Relaxed point defects in ScFe2 (P63/mmc)

Each is one defect in a periodic cell, named by the atoms that it adds and removes. Nearby atoms may have rearranged, and its site needn't be the most stable one. Unless it was free, the lattice is the bulk crystal's, which may come from another functional.

One Sc vacancy (Fe32Sc15, net moment 59.9 μB), relaxed in r2SCAN:
47
Lattice="-2.4946 4.3208 -8.1339 -2.4946 4.3208 8.1339 9.9785 0 0" pbc="T T T"
Fe -1.229 4.982 -6.091
Fe 1.241 5.047 -6.128
Fe 3.751 5.046 -6.128
Fe 6.219 4.979 -6.09
Sc 0.005 2.883 -4.6
Sc 4.99 2.88 -4.58
Fe 2.503 4.326 -4.095
Fe 7.48 4.323 -4.086
Sc -0.012 5.775 -3.56
Sc 5.006 5.771 -3.576
Fe 0.006 1.42 -2.119
Fe -1.262 3.616 -2.119
Fe 1.268 3.612 -2.13
Fe -2.485 5.767 -2.055
Fe 4.991 1.443 -2.01
Fe 3.739 3.593 -2.036
Fe 6.24 3.595 -2.029
Fe 2.487 5.762 -2.036
Sc 2.367 1.517 -0.469
Sc 7.62 1.519 -0.46
Sc 0.002 5.612 -0.469
Sc 4.99 5.762 -0.524
Fe 2.548 4.352 0.002
Fe 7.43 4.357 -0.008
Fe 4.994 8.576 -0.008
Sc 4.989 2.874 0.498
Sc -2.486 7.207 0.484
Sc 2.489 7.204 0.498
Fe 7.422 2.897 2.044
Fe 3.757 5.05 2.044
Fe -1.289 5.086 2.043
Fe 6.224 5.05 2.03
Fe 0.002 7.193 2.006
Fe 4.991 7.186 2.03
Fe 2.562 2.901 2.061
Fe 1.298 5.089 2.061
Sc 0.005 2.883 3.349
Sc 4.989 2.882 3.554
Fe 7.484 4.317 4.048
Fe 2.5 4.324 4.084
Sc 0.006 5.743 4.574
Sc 4.989 5.761 4.593
Fe -1.237 3.606 6.079
Fe 1.248 3.601 6.101
Fe 3.745 3.601 6.124
Fe 6.233 3.607 6.105
Fe 2.494 4.321 8.126

One Fe vacancy (Fe31Sc16, net moment 55.8 μB), relaxed in r2SCAN:
47
Lattice="-2.4946 4.3208 -8.1339 -2.4946 4.3208 8.1339 9.9785 0 0" pbc="T T T"
Fe -1.24 5.045 -6.083
Fe 1.234 5.026 -6.106
Fe 3.757 5.03 -6.106
Fe 6.227 5.047 -6.084
Sc -0.001 2.876 -4.58
Sc 4.991 2.881 -4.584
Fe -2.493 4.322 -4.089
Fe 2.493 4.324 -4.067
Sc -0.006 5.758 -3.556
Sc 4.994 5.759 -3.554
Fe -0.001 1.451 -2.05
Fe 4.991 1.446 -2.037
Fe -1.252 3.584 -2.023
Fe 1.25 3.582 -2.028
Fe 3.748 3.599 -2.037
Fe 6.234 3.599 -2.035
Fe -2.511 5.766 -2.023
Fe 2.514 5.766 -2.028
Sc 2.525 1.458 -0.516
Sc 7.454 1.458 -0.515
Sc 4.989 5.726 -0.515
Sc 0 5.761 -0.528
Fe 4.989 0 0
Fe -2.495 4.321 0
Fe 2.495 4.321 0
Sc 0 2.916 0.515
Sc 4.989 2.88 0.528
Sc -2.464 7.184 0.515
Sc 2.464 7.184 0.516
Fe 2.475 2.876 2.028
Fe 7.501 2.876 2.023
Fe -1.245 5.042 2.035
Fe 1.242 5.042 2.037
Fe 3.74 5.06 2.028
Fe 6.241 5.058 2.023
Fe -0.002 7.196 2.037
Fe 4.99 7.19 2.05
Sc -0.005 2.882 3.554
Sc 4.995 2.884 3.556
Fe 2.496 4.318 4.067
Fe 7.482 4.32 4.089
Sc -0.001 5.76 4.584
Sc 4.99 5.766 4.58
Fe -1.238 3.594 6.084
Fe 1.232 3.612 6.106
Fe 3.756 3.615 6.106
Fe 6.229 3.597 6.083
